Relaxed point defects in Y2SiO5 (C2/c)

Each is one defect in a periodic cell, named by the atoms that it adds and removes. Nearby atoms may have rearranged, and its site needn't be the most stable one. Unless it was free, the lattice is the bulk crystal's, which may come from another functional.

Bi in place of one Si atom (BiO60Si11Y24, charge +1), loosely relaxed in r2SCAN:
96
Lattice="-5.5571 0 8.8217 -7.2155 10.1085 -0.0011 -7.2155 -10.1085 -0.0011" pbc="T T T"
Y -8.027 -8.514 0.286
Y -8.001 -1.653 0.281
Y -7.888 5.007 0.321
O -10.363 0.379 0.522
O -3.163 3.775 0.524
O -3.342 -2.958 0.55
O -8.022 -3.907 0.911
O -7.901 2.745 0.893
O -8.132 9.398 0.86
O -6.964 -6.711 1.175
O -6.72 0.017 1.245
Y -9.964 2.476 1.341
O -6.707 6.798 1.295
Y -10.139 -4.236 1.464
O -12.51 -0.886 1.538
Y -3.039 -0.898 1.461
O -5.196 2.394 1.55
O -9.87 4.774 1.523
O -5.257 -4.524 1.604
O -10.004 -1.969 1.613
O -2.756 1.367 1.6
Si -10.926 -0.613 1.699
Si -3.631 2.746 1.694
Si -10.91 6.037 1.684
Si -6.343 -0.569 2.723
O -7.256 4.79 2.749
Si -6.279 6.099 2.714
O -7.392 -1.823 2.843
O -14.714 1.205 2.825
O -11.94 -4.393 2.852
O -4.82 -1.081 2.861
Y -14.373 -1.045 2.913
O -11.532 2.566 2.865
Y -7.033 -4.002 2.966
Y -6.922 2.578 2.976
Bi -13.477 2.769 2.961
O -10.439 -6.752 3.145
O -10.507 6.65 3.142
O -10.517 0.009 3.154
O -9.175 -3.994 3.504
O -9.034 2.722 3.498
O -9.273 9.337 3.507
O -13.986 -3.027 3.91
O -6.682 0.521 3.873
Y -9.412 -8.567 4.134
O -7.036 -5.938 4.143
Y -9.36 -1.742 4.095
Y -9.223 5.016 4.08
Y -10.698 -5.048 4.729
Y -10.539 1.749 4.733
Y -10.83 8.344 4.729
O -5.827 -3.646 4.911
O -13.334 -0.523 4.858
O -5.892 2.977 4.941
O -10.872 -9.566 5.345
O -10.85 -2.761 5.327
O -10.771 4.031 5.318
O -12.845 2.015 5.393
O -9.564 -6.797 5.705
O -9.456 -0.058 5.657
O -9.467 6.737 5.661
Y -12.964 -2.517 5.867
O -8.036 -2.483 5.934
Si -13.693 0.666 5.915
Y -5.737 0.888 5.907
O -15.282 0.972 5.911
O -7.985 4.331 5.912
Y -12.867 4.384 5.951
Si -13.633 -6.116 6.1
O -12.691 -4.776 6.059
Si -6.457 -2.731 6.112
O -5.569 -1.362 6.127
Si -9.087 -6.18 7.143
Si -16.299 -2.758 7.122
Si -9.098 0.566 7.116
O -10.066 1.905 7.157
O -10.046 -4.839 7.272
O -14.755 -2.284 7.271
O -17.321 -1.481 7.258
O -7.552 0.982 7.273
Y -9.733 4.193 7.349
O -14.724 4.28 7.289
Y -9.832 -2.56 7.356
O -13.139 0.221 7.389
Y -17.029 0.789 7.377
O -13.269 -6.766 7.544
O -13.223 6.641 7.507
O -11.968 -2.666 7.932
O -11.881 3.978 7.905
O -11.949 -9.452 7.958
O -16.669 -3.866 8.26
O -9.579 -0.462 8.273
O -16.723 2.851 8.297
Y -12.083 -4.986 8.503
Y -12.079 8.483 8.501
Y -11.929 1.705 8.562

Bi in place of one Si atom (BiO60Si11Y24, charge -1), loosely relaxed in r2SCAN:
96
Lattice="-5.5571 0 8.8217 -7.2155 10.1085 -0.0011 -7.2155 -10.1085 -0.0011" pbc="T T T"
Y -8.081 -8.419 0.264
Y -7.993 -1.65 0.296
Y -7.886 5.012 0.267
O -10.412 0.417 0.547
O -3.338 -2.93 0.554
O -3.142 3.808 0.561
O -8.09 -3.819 0.865
O -7.953 2.727 0.889
O -8.127 9.42 0.861
O -7.356 -6.402 1.205
O -6.733 0.01 1.276
O -6.693 6.758 1.252
Y -3.02 -0.874 1.448
O -5.194 2.383 1.436
O -5.26 -4.538 1.469
Y -10.155 -4.206 1.465
O -12.523 -0.912 1.542
Y -9.996 2.495 1.489
O -9.836 4.807 1.453
O -2.751 1.382 1.557
Si -10.924 6.027 1.648
O -10.004 -1.915 1.698
Si -10.957 -0.576 1.723
Si -3.646 2.743 1.682
Bi -13.16 2.617 2.371
Si -6.335 -0.629 2.731
Si -6.304 6.112 2.704
O -11.958 -4.395 2.85
O -4.789 -1.08 2.839
O -7.272 4.797 2.776
Y -7.074 -4.295 2.91
O -7.336 -1.92 2.864
Y -14.369 -0.924 2.932
O -14.709 1.227 2.929
Y -6.869 2.545 2.924
O -10.593 6.579 3.147
O -10.529 -6.806 3.17
O -10.593 0.118 3.157
O -11.244 3.184 3.165
O -9.185 -4.064 3.51
O -9.275 9.316 3.496
O -8.879 2.633 3.602
O -13.956 -2.96 3.874
O -6.66 0.475 3.879
O -13.938 3.841 3.902
Y -9.284 -8.507 4.131
Y -9.317 -1.749 4.095
Y -9.344 4.889 4.054
Y -10.736 -5.065 4.721
Y -10.808 8.359 4.7
Y -10.546 1.812 4.78
O -5.982 -3.78 4.926
O -13.298 -0.486 4.928
O -5.877 2.987 4.883
O -10.832 -9.538 5.344
O -10.847 -2.76 5.299
O -10.722 4.034 5.497
O -9.467 -0.051 5.649
O -9.556 -6.789 5.712
O -9.503 6.736 5.658
Y -12.901 4.209 5.813
Y -12.972 -2.505 5.855
O -8.061 -2.444 5.944
Y -5.704 0.893 5.887
O -12.665 1.916 5.916
O -8 4.321 5.926
Si -13.651 -6.131 6.045
O -12.725 -4.774 6.029
O -5.556 -1.402 6.036
O -15.241 0.996 5.991
Si -6.486 -2.761 6.095
Si -13.67 0.618 6.062
Si -16.32 -2.753 7.111
Si -9.085 0.554 7.109
Si -9.089 -6.158 7.151
O -10.014 1.909 7.206
O -14.728 4.324 7.228
O -10.075 -4.838 7.254
O -14.767 -2.325 7.253
O -17.317 -1.455 7.265
O -7.528 0.936 7.265
Y -9.842 -2.574 7.354
Y -17.035 0.823 7.382
Y -9.755 4.216 7.413
O -13.229 -6.829 7.451
O -13.245 0.034 7.533
O -13.285 6.735 7.553
O -11.974 -2.669 7.904
O -11.901 3.992 7.924
O -11.961 -9.424 7.964
O -16.7 -3.826 8.281
O -9.576 -0.482 8.255
O -16.696 2.885 8.329
Y -12.183 -4.955 8.469
Y -12.013 1.721 8.469
Y -12.105 8.495 8.504

Bi in place of one Si atom (BiO60Si11Y24, charge -3), loosely relaxed in r2SCAN:
96
Lattice="-5.5571 0 8.8217 -7.2155 10.1085 -0.0011 -7.2155 -10.1085 -0.0011" pbc="T T T"
Y -7.941 5.025 0.237
Y -8.107 -1.577 0.29
Y -7.909 -8.33 0.374
O -10.246 0.285 0.539
O -3.425 3.771 0.453
O -3.216 -2.925 0.596
O -8.063 -3.651 0.87
O -7.9 2.753 0.904
O -8.023 9.494 0.861
O -6.679 6.712 1.176
O -6.746 -0.04 1.278
Y -10.042 -4.382 1.418
Y -9.986 2.39 1.401
O -7.9 -6.039 1.468
O -5.322 -4.307 1.508
O -10.041 -2.097 1.486
O -12.453 -0.931 1.498
Y -2.903 -0.809 1.475
O -2.688 1.446 1.523
O -5.229 2.257 1.566
O -10.006 4.74 1.585
Si -10.864 -0.71 1.704
Si -3.687 2.721 1.659
Si -10.952 6.098 1.697
Bi -13.074 3.132 2.182
Si -6.306 -0.635 2.741
O -14.495 1.495 2.684
Si -6.286 6.168 2.661
O -11.96 -4.391 2.807
O -4.728 -1.001 2.834
O -11.518 1.77 2.774
O -7.287 4.863 2.819
Y -14.216 -0.686 2.92
Y -7.203 -4.389 3.022
O -7.264 -1.939 2.978
Y -6.929 2.586 2.978
O -10.533 -6.699 3.091
O -10.368 -0.295 3.205
O -10.561 6.659 3.174
O -9.275 -4.001 3.513
O -9.027 2.693 3.507
O -9.107 9.336 3.459
O -13.879 -2.832 3.783
O -6.652 0.511 3.858
Y -8.933 -7.994 4.111
Y -9.307 4.972 4.054
Y -9.217 -1.844 4.168
O -7.615 -6.253 4.416
Y -10.802 -5.031 4.694
Y -10.609 1.643 4.669
Y -10.682 8.494 4.679
O -6.021 -3.865 4.956
O -13.218 -0.44 4.957
O -5.924 2.971 4.963
O -10.838 3.958 5.224
O -10.747 -9.479 5.299
O -10.813 -2.81 5.381
O -9.496 6.71 5.628
O -9.42 -0.042 5.695
Y -13.116 4.102 5.707
Y -12.941 -2.49 5.838
O -9.829 -6.743 5.856
Y -5.639 0.859 5.868
O -15.177 1.079 5.942
O -12.61 1.915 5.925
O -8.037 4.305 5.922
O -12.777 -4.746 6.002
O -8.027 -2.463 6.048
O -5.511 -1.435 5.959
Si -13.681 -6.113 6.105
Si -6.443 -2.79 6.099
Si -13.628 0.655 6.08
Si -16.297 -2.783 7.081
Si -9.025 0.599 7.14
Si -9.166 -6.123 7.219
O -14.757 -2.308 7.168
O -17.286 -1.474 7.21
O -10.007 1.918 7.238
Y -16.998 0.816 7.304
O -7.466 0.993 7.278
Y -9.892 4.214 7.269
O -14.81 4.408 7.274
Y -9.85 -2.562 7.44
O -10.121 -4.818 7.49
O -13.267 -6.695 7.561
O -13.256 0.094 7.558
O -13.221 6.766 7.569
O -11.993 3.994 7.843
O -11.902 -9.431 7.901
O -11.993 -2.599 7.884
O -16.651 -3.887 8.214
O -9.501 -0.455 8.29
O -16.561 2.783 8.297
Y -11.969 1.712 8.509
Y -12.048 8.505 8.499
Y -12.257 -4.868 8.567

Bi in place of one Si atom (BiO60Si11Y24, charge -2, atomic moments summing to 0.7 μB), loosely relaxed in r2SCAN:
96
Lattice="-5.5571 0 8.8217 -7.2155 10.1085 -0.0011 -7.2155 -10.1085 -0.0011" pbc="T T T"
Y -7.969 -1.707 0.313
Y -7.869 5.02 0.272
Y -7.973 -8.395 0.389
O -3.3 -2.867 0.503
O -10.419 0.447 0.533
O -3.162 3.853 0.597
O -8.109 -3.906 0.848
O -8.117 9.351 0.845
O -7.975 2.722 0.893
O -7.107 -6.434 1.324
O -6.713 -0.012 1.263
O -9.84 4.869 1.306
O -6.686 6.753 1.264
Y -3.013 -0.846 1.427
O -5.239 2.43 1.449
Y -10.046 2.587 1.448
O -5.251 -4.362 1.451
Y -10.188 -4.166 1.461
O -12.506 -0.917 1.542
O -2.815 1.391 1.474
Si -10.894 6.093 1.601
O -9.989 -1.895 1.681
Si -10.941 -0.551 1.707
Si -3.68 2.752 1.678
Si -6.329 -0.66 2.717
O -14.876 1.214 2.682
Bi -13.02 2.394 2.701
Si -6.323 6.102 2.721
O -7.326 -1.958 2.819
O -4.777 -1.086 2.832
O -7.3 4.794 2.795
Y -7.064 -4.458 2.888
O -11.977 -4.412 2.861
Y -14.384 -0.922 2.911
Y -6.914 2.527 2.946
O -10.566 0.134 3.141
O -11.149 3.52 3.097
O -10.493 6.632 3.09
O -10.549 -6.833 3.179
O -9.192 -4.063 3.493
O -9.269 9.341 3.506
O -8.915 2.594 3.616
O -13.954 -2.948 3.877
O -6.674 0.436 3.871
O -14.062 3.779 4.041
Y -9.413 4.857 4.038
Y -9.262 -8.481 4.121
Y -9.279 -1.739 4.076
Y -10.74 -5.056 4.717
Y -10.795 8.37 4.68
Y -10.595 1.813 4.783
O -5.97 -3.804 4.89
O -13.314 -0.461 4.93
O -5.937 2.945 4.934
O -10.837 -9.51 5.331
O -10.843 -2.729 5.277
O -10.746 3.99 5.529
O -9.445 -0.02 5.646
O -9.55 -6.759 5.684
O -9.54 6.717 5.653
Y -12.923 4.212 5.85
Y -12.974 -2.51 5.862
O -8.043 -2.452 5.929
Y -5.727 0.86 5.905
O -8.018 4.33 5.95
O -12.724 -4.785 6.007
O -5.542 -1.424 6.009
O -15.245 1.004 5.985
Si -13.67 -6.129 6.082
Si -6.466 -2.785 6.06
Si -13.682 0.607 6.105
O -12.674 1.909 6.088
Si -9.079 -6.14 7.123
Si -16.336 -2.768 7.098
Si -9.069 0.576 7.121
O -10.06 -4.818 7.228
O -14.773 -2.385 7.249
O -17.299 -1.445 7.239
O -10.009 1.916 7.229
O -14.724 4.336 7.229
Y -9.844 -2.554 7.341
O -7.512 0.938 7.308
Y -17.048 0.831 7.377
Y -9.758 4.199 7.426
O -13.252 -6.781 7.516
O -13.28 -0.043 7.55
O -13.24 6.703 7.51
O -11.97 -2.694 7.896
O -11.96 -9.456 7.954
O -11.894 3.986 7.954
O -9.592 -0.48 8.238
O -16.756 -3.813 8.28
O -16.71 2.897 8.276
Y -12.12 -5.005 8.505
Y -12.03 1.705 8.472
Y -12.082 8.473 8.492

Bi in place of one Si atom (BiO60Si11Y24, atomic moments summing to 0.9 μB), loosely relaxed in r2SCAN:
96
Lattice="-5.5571 0 8.8217 -7.2155 10.1085 -0.0011 -7.2155 -10.1085 -0.0011" pbc="T T T"
Y -8.016 -8.49 0.298
Y -8.017 -1.634 0.282
Y -7.913 5.014 0.321
O -3.313 -2.988 0.545
O -10.303 0.343 0.517
O -3.169 3.75 0.484
O -8.039 -3.889 0.913
O -7.926 2.761 0.885
O -8.085 9.421 0.892
O -7.09 -6.61 1.08
O -6.69 6.753 1.231
O -6.735 0.045 1.272
Y -10.151 -4.266 1.439
Y -9.994 2.452 1.364
O -9.99 -2.032 1.526
O -12.462 -0.931 1.527
Y -2.985 -0.913 1.49
O -5.218 2.408 1.52
O -5.28 -4.509 1.612
O -2.765 1.357 1.587
O -9.933 4.743 1.592
Si -10.875 -0.661 1.686
Si -3.646 2.733 1.666
Si -10.93 6.048 1.697
Si -6.331 -0.552 2.737
O -11.633 1.86 2.712
Si -6.291 6.144 2.694
O -11.958 -4.391 2.84
O -14.648 1.386 2.817
Bi -13.352 3.008 2.838
O -7.287 4.837 2.783
O -7.362 -1.824 2.871
O -4.797 -1.042 2.862
Y -14.283 -0.837 2.94
Y -6.954 2.577 2.947
Y -7.077 -4.021 2.987
O -10.438 -6.737 3.105
O -10.505 6.694 3.131
O -10.385 -0.138 3.156
O -9.212 -3.993 3.492
O -9.083 2.7 3.492
O -9.212 9.387 3.527
O -13.933 -2.905 3.849
O -6.669 0.539 3.893
Y -9.32 -8.49 4.128
Y -9.32 -1.786 4.129
Y -9.264 5.001 4.068
O -7.21 -5.935 4.247
Y -10.736 -5.056 4.708
Y -10.613 1.665 4.703
Y -10.8 8.396 4.728
O -5.813 -3.632 4.894
O -13.23 -0.424 4.916
O -5.869 3.027 4.859
O -10.83 -9.524 5.344
O -10.846 -2.789 5.342
O -10.834 3.991 5.251
O -9.482 6.72 5.64
O -9.612 -6.784 5.732
O -9.491 -0.078 5.69
O -12.736 2.022 5.804
Y -12.956 -2.475 5.861
O -8.019 -2.492 5.944
Y -5.696 0.949 5.919
O -15.245 0.998 5.948
O -8.008 4.303 5.881
Si -13.647 -6.112 6.041
O -12.741 -4.746 6.039
Si -13.661 0.679 6.039
Y -12.931 4.356 5.952
Si -6.431 -2.718 6.101
O -5.557 -1.336 6.123
Si -16.298 -2.785 7.102
Si -9.087 0.557 7.136
Si -9.128 -6.173 7.17
O -14.753 -2.325 7.24
O -17.308 -1.493 7.241
O -10.052 1.894 7.199
O -10.089 -4.84 7.308
O -7.535 0.959 7.266
Y -9.764 4.17 7.322
O -14.77 4.31 7.325
O -13.24 -6.821 7.441
Y -9.834 -2.566 7.37
Y -17.011 0.782 7.383
O -13.21 0.104 7.504
O -13.213 6.653 7.497
O -11.966 -2.654 7.925
O -11.89 4.02 7.918
O -11.925 -9.445 7.969
O -16.672 -3.897 8.23
O -9.535 -0.489 8.295
O -16.744 2.846 8.319
Y -12.144 -4.961 8.468
Y -11.984 1.725 8.514
Y -12.066 8.482 8.51

Ba in place of one Y atom (BaO60Si12Y23, charge -1), loosely relaxed in r2SCAN:
96
Lattice="-5.5571 0 8.8217 -7.2155 10.1085 -0.0011 -7.2155 -10.1085 -0.0011" pbc="T T T"
Y -7.896 -8.467 0.279
O -3.221 3.842 0.321
Y -7.914 5.003 0.296
Y -7.943 -1.745 0.356
O -3.305 -2.826 0.639
O -10.425 0.428 0.583
O -8.091 9.461 0.844
O -8.064 -4.025 0.936
O -7.981 2.699 0.863
O -6.704 -6.685 1.229
O -6.711 -0.004 1.283
O -6.859 6.813 1.329
Y -10.106 2.535 1.393
Y -10.187 -4.278 1.481
O -12.454 -1.058 1.494
Y -2.979 -0.755 1.454
O -2.703 1.526 1.465
O -5.213 2.411 1.487
Si -3.657 2.853 1.532
O -9.915 4.839 1.541
O -5.273 -4.354 1.587
O -9.911 -1.952 1.63
Si -10.91 -0.648 1.71
Si -10.926 6.14 1.727
O -14.203 1.307 2.538
Si -13.415 2.732 2.613
Si -6.308 -0.627 2.739
Si -6.37 6.159 2.743
O -7.262 -1.96 2.847
O -11.836 2.5 2.814
O -7.239 4.767 2.786
O -10.499 -6.377 2.854
O -12.002 -4.174 2.852
O -4.743 -0.979 2.895
Y -14.285 -0.929 2.883
Y -6.99 2.506 2.923
Y -7.055 -4.26 2.965
O -10.575 -0.049 3.194
O -10.561 6.634 3.237
O -9.164 9.262 3.432
O -9.161 -3.963 3.545
O -9.113 2.717 3.466
O -13.98 3.685 3.828
O -6.771 0.444 3.876
O -14.08 -2.98 3.95
Ba -9.097 -8.285 4.082
Y -9.28 -1.732 4.123
Y -9.252 5.001 4.069
Y -10.784 -4.923 4.668
Y -10.671 1.739 4.684
Y -10.694 8.436 4.731
O -13.396 -0.479 4.943
O -5.932 2.916 4.917
O -6.122 -3.915 5.001
O -10.848 4.006 5.241
O -10.852 -9.605 5.414
O -10.858 -2.698 5.358
O -9.469 0.025 5.641
O -9.641 -6.465 5.752
O -9.535 6.635 5.767
Y -12.998 -2.505 5.915
Y -5.717 0.797 5.862
Y -12.986 4.118 5.856
O -7.993 4.299 5.896
O -12.712 -4.789 6.002
O -8.073 -2.405 6.009
O -5.533 -1.501 5.983
O -12.649 1.866 5.982
Si -13.639 -6.152 6.078
Si -6.514 -2.809 6.134
Si -13.639 0.562 6.169
O -15.16 1.022 6.305
Si -9.079 0.65 7.097
Si -9.132 -6.042 7.224
Si -16.341 -2.781 7.191
O -17.294 -1.457 7.248
O -10.029 1.992 7.159
O -14.775 -2.404 7.335
O -7.512 0.976 7.258
O -14.747 4.327 7.307
Y -9.833 4.298 7.259
Y -9.857 -2.481 7.429
Y -17.051 0.808 7.397
O -13.226 -6.751 7.533
O -10.007 -4.697 7.534
O -13.062 -0.129 7.533
O -13.303 6.722 7.599
O -11.96 -9.505 7.927
O -11.941 4.006 7.87
O -11.98 -2.747 7.955
O -9.604 -0.368 8.261
O -16.783 2.91 8.291
O -16.821 -3.804 8.36
Y -12.058 -5.001 8.524
Y -11.964 1.686 8.49
Y -12.087 8.457 8.498

Ba in place of one Y atom (BaO60Si12Y23, charge +1), loosely relaxed in r2SCAN:
96
Lattice="-5.5571 0 8.8217 -7.2155 10.1085 -0.0011 -7.2155 -10.1085 -0.0011" pbc="T T T"
Y -7.865 -8.432 0.298
Y -7.999 -1.72 0.347
O -3.192 3.813 0.326
Y -7.906 4.992 0.269
O -3.284 -2.778 0.629
O -10.389 0.371 0.562
O -7.942 2.715 0.856
O -8.064 -4.003 0.958
O -8.136 9.478 1.035
O -6.653 -6.683 1.194
O -6.718 -0.017 1.27
O -6.831 6.805 1.275
Y -10.055 2.515 1.393
Y -10.195 -4.303 1.505
O -12.482 -1 1.503
Y -3.107 -0.704 1.485
O -2.651 1.53 1.506
O -5.18 2.341 1.453
Si -3.645 2.835 1.533
O -9.906 4.825 1.472
O -5.249 -4.313 1.608
O -9.962 -1.987 1.653
Si -10.911 -0.661 1.719
Si -10.887 6.14 1.673
O -14.129 1.358 2.557
Si -13.338 2.794 2.592
Si -6.348 -0.641 2.726
Si -6.38 6.199 2.72
O -11.773 2.542 2.805
O -7.213 4.787 2.781
O -10.579 -6.379 2.863
O -12.014 -4.104 2.884
O -7.36 -1.919 2.875
O -4.819 -1.143 2.872
Y -14.158 -0.836 2.909
Y -6.928 2.534 2.901
Y -7.05 -4.183 2.966
O -10.586 -0.034 3.184
O -10.424 6.64 3.17
O -9.054 2.697 3.462
O -9.164 -4.011 3.574
O -13.906 3.77 3.793
O -14.146 -2.905 3.889
O -6.688 0.475 3.861
Ba -8.94 -8.043 4.042
O -9.592 9.562 3.967
Y -9.345 -1.767 4.122
Y -9.198 4.944 4.053
Y -10.839 -4.918 4.678
Y -10.637 1.743 4.683
Y -11.047 8.012 4.782
O -13.369 -0.461 4.945
O -5.887 2.911 4.938
O -5.912 -3.752 4.975
O -3.302 0.136 4.981
O -10.813 3.992 5.223
O -10.898 -2.716 5.375
O -9.451 -0.021 5.657
O -9.787 -6.509 5.816
Y -12.928 4.154 5.833
O -9.594 6.554 5.806
Y -13.038 -2.508 5.913
Y -5.807 0.828 5.867
O -7.982 4.274 5.879
O -12.738 -4.777 6.027
O -8.118 -2.502 5.974
O -12.643 1.894 5.962
Si -13.632 -6.154 6.089
Si -6.555 -2.789 6.147
O -5.644 -1.415 6.063
Si -13.622 0.589 6.161
O -15.156 1.036 6.254
Si -9.072 0.634 7.098
O -10.002 1.979 7.14
Si -9.143 -6.073 7.242
Si -16.387 -2.799 7.204
O -14.754 4.32 7.217
O -14.837 -2.346 7.303
O -17.408 -1.522 7.273
O -7.488 0.942 7.255
Y -9.803 4.291 7.259
Y -9.886 -2.496 7.435
Y -16.932 0.714 7.432
O -13.239 -6.769 7.542
O -13.086 -0.099 7.534
O -9.996 -4.721 7.602
O -13.32 6.727 7.588
O -11.921 -9.483 7.799
O -11.924 4.013 7.842
O -12.019 -2.727 7.951
O -9.578 -0.36 8.293
O -16.705 2.827 8.288
O -16.789 -3.834 8.383
Y -12.073 -4.979 8.527
Y -11.954 1.689 8.469
Y -12.152 8.454 8.523

Ba in place of one Y atom (BaO60Si12Y23, charge +3), loosely relaxed in r2SCAN:
96
Lattice="-5.5571 0 8.8217 -7.2155 10.1085 -0.0011 -7.2155 -10.1085 -0.0011" pbc="T T T"
Y -7.923 -8.427 0.347
Y -8.099 -1.629 0.319
Y -7.893 5.058 0.278
O -3.195 3.755 0.496
O -3.308 -2.815 0.584
O -10.144 0.431 0.773
O -8.049 -3.977 0.923
O -7.946 2.786 0.889
O -8.129 9.45 1.067
O -6.668 -6.708 1.234
O -6.705 -0.053 1.225
O -6.681 6.774 1.248
O -12.449 -0.84 1.433
Y -10.104 2.595 1.426
O -5.241 -4.373 1.547
Y -10.196 -4.28 1.503
Y -3.08 -0.75 1.484
O -9.851 4.872 1.527
O -5.173 2.306 1.559
O -9.999 -1.994 1.694
Si -3.636 2.769 1.707
Si -10.895 6.135 1.665
Si -10.877 -0.608 1.778
O -2.606 1.485 1.759
Si -6.349 -0.627 2.708
O -14.334 1.418 2.715
Si -13.418 2.789 2.658
Si -6.314 6.174 2.718
O -7.22 4.813 2.815
O -11.964 -4.251 2.923
Y -7.025 -4.162 2.946
O -7.329 -1.932 2.859
O -4.795 -1.053 2.925
Y -14.12 -0.807 2.924
O -11.859 2.514 2.879
Y -6.923 2.574 2.95
O -10.473 -6.552 3.093
O -10.509 6.658 3.165
O -10.641 -0.094 3.306
O -9.082 2.718 3.469
O -9.149 -4.021 3.555
O -14.061 -2.879 3.844
O -6.788 0.48 3.817
O -14.09 3.743 3.835
O -9.313 9.341 3.82
Y -8.869 -7.906 3.996
Y -9.324 -1.768 4.127
Y -9.202 4.977 4.054
O -10.087 -9.915 4.536
Y -10.614 1.709 4.707
Y -10.772 -4.942 4.776
Y -11.036 8.02 4.782
O -5.905 -3.793 4.971
O -13.179 -0.511 4.951
O -5.921 2.825 5.014
O -10.788 3.985 5.264
O -10.911 -2.708 5.359
O -15.002 1.255 5.639
O -9.545 -6.671 5.719
O -9.374 -0.024 5.726
O -9.481 6.532 5.685
Y -12.921 4.138 5.828
Y -13.084 -2.562 5.887
O -5.696 -1.411 5.943
Y -6.144 0.763 5.94
O -12.527 1.905 5.943
O -8.002 4.209 5.894
O -12.75 -4.817 6.004
O -8.13 -2.54 5.96
Si -13.565 0.647 6.017
Si -13.647 -6.186 6.119
Si -6.559 -2.806 6.12
Si -16.399 -2.85 7.117
O -17.583 -1.719 7.095
Si -9.087 -6.027 7.169
O -10.074 -4.712 7.238
O -14.909 -2.227 7.25
Si -9.174 0.623 7.201
O -10.11 1.947 7.202
O -14.718 4.414 7.211
Ba -16.854 0.748 7.325
Y -9.754 4.192 7.328
Y -9.905 -2.477 7.399
O -13.374 0.09 7.535
O -7.639 1.026 7.466
O -13.283 -6.736 7.605
O -13.323 6.777 7.586
O -12.183 -9.545 7.782
O -12.076 -2.705 7.936
O -11.933 4.007 7.86
O -16.683 -3.906 8.313
O -9.69 -0.391 8.359
O -16.738 3.118 8.388
Y -12.041 -5.025 8.514
Y -12.015 1.677 8.517
Y -12.16 8.481 8.516

Ba in place of one Y atom (BaO60Si12Y23, atomic moments summing to 0.9 μB), loosely relaxed in r2SCAN:
96
Lattice="-5.5571 0 8.8217 -7.2155 10.1085 -0.0011 -7.2155 -10.1085 -0.0011" pbc="T T T"
Y -7.886 -8.455 0.284
O -3.22 3.854 0.331
Y -7.909 5.007 0.285
Y -7.947 -1.755 0.353
O -10.406 0.437 0.62
O -3.301 -2.809 0.652
O -8.066 9.48 0.827
O -8.067 -4.036 0.933
O -7.978 2.707 0.865
O -6.689 -6.706 1.22
O -6.702 -0.014 1.269
O -6.851 6.816 1.318
Y -10.096 2.563 1.426
Y -10.191 -4.269 1.483
O -12.46 -1.029 1.481
Y -2.991 -0.736 1.45
O -2.67 1.536 1.453
O -5.195 2.391 1.47
Si -3.646 2.854 1.536
O -9.904 4.846 1.541
O -5.27 -4.356 1.583
O -9.92 -1.955 1.636
Si -10.911 -0.651 1.734
Si -10.924 6.138 1.719
O -14.215 1.301 2.548
Si -13.417 2.724 2.617
Si -6.31 -0.639 2.721
Si -6.369 6.161 2.736
O -7.257 -1.972 2.833
O -11.841 2.481 2.817
O -7.232 4.765 2.779
O -10.514 -6.395 2.872
O -12.002 -4.167 2.856
O -4.737 -0.961 2.907
Y -14.281 -0.936 2.887
Y -6.97 2.516 2.9
Y -7.06 -4.266 2.961
O -10.59 -0.066 3.219
O -10.559 6.622 3.237
O -9.164 -3.968 3.546
O -9.096 2.707 3.475
O -9.198 9.294 3.465
O -6.798 0.436 3.849
O -13.993 3.679 3.823
O -14.097 -2.98 3.937
Ba -9.089 -8.25 4.077
Y -9.278 -1.741 4.124
Y -9.234 4.978 4.074
Y -10.786 -4.924 4.671
Y -10.67 1.729 4.69
Y -10.728 8.344 4.719
O -13.41 -0.493 4.935
O -5.966 2.881 4.926
O -6.105 -3.913 4.987
O -10.844 3.994 5.236
O -10.857 -2.701 5.36
O -10.901 -9.592 5.485
O -9.453 0.02 5.656
O -9.651 -6.479 5.767
Y -5.883 0.779 5.845
Y -12.982 4.117 5.844
O -9.539 6.619 5.768
Y -13.003 -2.521 5.905
O -7.999 4.293 5.909
O -12.715 -4.808 6.001
O -8.071 -2.4 6.01
O -5.538 -1.499 5.959
O -12.661 1.859 5.973
Si -13.646 -6.164 6.08
Si -6.515 -2.814 6.117
Si -13.639 0.549 6.159
O -15.169 1.01 6.284
Si -9.109 0.648 7.118
Si -9.122 -6.044 7.231
Si -16.34 -2.781 7.186
O -17.287 -1.447 7.218
O -10.042 1.993 7.162
O -14.775 -2.416 7.332
O -7.537 0.974 7.292
O -14.739 4.327 7.298
Y -9.842 4.301 7.263
Y -9.862 -2.488 7.431
O -13.234 -6.779 7.532
O -10.003 -4.704 7.541
O -13.081 -0.132 7.53
Y -16.957 0.81 7.475
O -13.294 6.724 7.582
O -11.938 -9.536 7.795
O -11.986 -2.758 7.948
O -11.946 4.004 7.862
O -9.626 -0.37 8.279
O -16.759 2.904 8.307
O -16.848 -3.783 8.361
Y -12.063 -5.01 8.519
Y -11.972 1.683 8.48
Y -12.057 8.414 8.482
